Relaxed point defects in ZnMg3S4 (Pmn21)

Each is one defect in a periodic cell, named by the atoms that it adds and removes. Nearby atoms may have rearranged, and its site needn't be the most stable one. Unless it was free, the lattice is the bulk crystal's, which may come from another functional.

One Zn vacancy (Mg24S32Zn7), relaxed in r2SCAN:
63
Lattice="7.9445 6.8781 -6.4142 15.8889 0 -12.8284 -15.8889 -13.7561 0" pbc="T T T"
S 17.916 2.324 -16.854
S 9.97 -4.579 -16.807
S 12.006 -1.006 -16.826
S 19.818 5.851 -16.838
Mg 9.966 -2.177 -16.334
Mg 15.889 1.159 -16.082
Mg 7.944 -5.73 -16.047
Mg 17.905 4.605 -15.9
S 9.855 -2.245 -13.812
S 3.931 -5.692 -13.69
S 11.97 1.061 -13.669
S 7.944 -5.794 -13.593
S 15.889 0.987 -13.628
S 2.034 -9.211 -13.518
Mg 1.958 -11.491 -12.865
Mg 3.982 -8.009 -12.881
Mg 5.953 -4.555 -12.909
Mg 9.936 -4.555 -12.909
Zn 7.944 -1.312 -12.869
Mg 11.924 -1.23 -12.879
Mg 13.931 2.266 -12.865
S 0 -7.552 -10.702
Mg 7.944 1.09 -10.704
S 7.944 -1.289 -10.526
S -2.025 -11.457 -10.393
S 5.917 -4.554 -10.44
S 4.015 -1.027 -10.424
S 10.016 2.296 -10.424
S 11.827 5.872 -10.412
S 2.111 -4.524 -10.16
Mg -2.021 -9.055 -9.92
Zn 4.075 -5.695 -9.575
Mg 2.028 -2.156 -9.608
Zn 11.923 1.176 -9.628
Mg 9.915 4.586 -9.57
Mg 5.929 -2.273 -9.486
Mg 0 -5.478 -9.401
S -1.911 -9.123 -7.398
S -4.026 -5.817 -7.255
S 4.013 1.186 -7.275
S 1.891 -2.21 -7.174
S -6.052 -9.34 -7.107
S 5.91 -2.333 -7.103
S 6.052 4.416 -7.107
S 0 -5.776 -6.934
Mg -3.98 -8.108 -6.465
Mg -2.137 -4.521 -6.48
Mg 2.137 -4.521 -6.48
Mg 3.962 -1.131 -6.467
Zn 0 -1.117 -6.358
Zn 7.944 5.662 -6.417
Mg -5.983 -11.656 -6.159
Mg 5.983 2.101 -6.159
S -7.944 -13.338 -6.123
S -7.944 -8.016 -4.069
S -2.071 -4.582 -4.01
S 0 -1.159 -4.02
S -10.055 -11.402 -3.746
Mg -9.973 -9.034 -3.194
Zn -3.979 -5.702 -3.214
Mg -1.971 -2.292 -3.156
Zn 3.869 1.183 -3.161
S -9.835 -9.088 -0.76
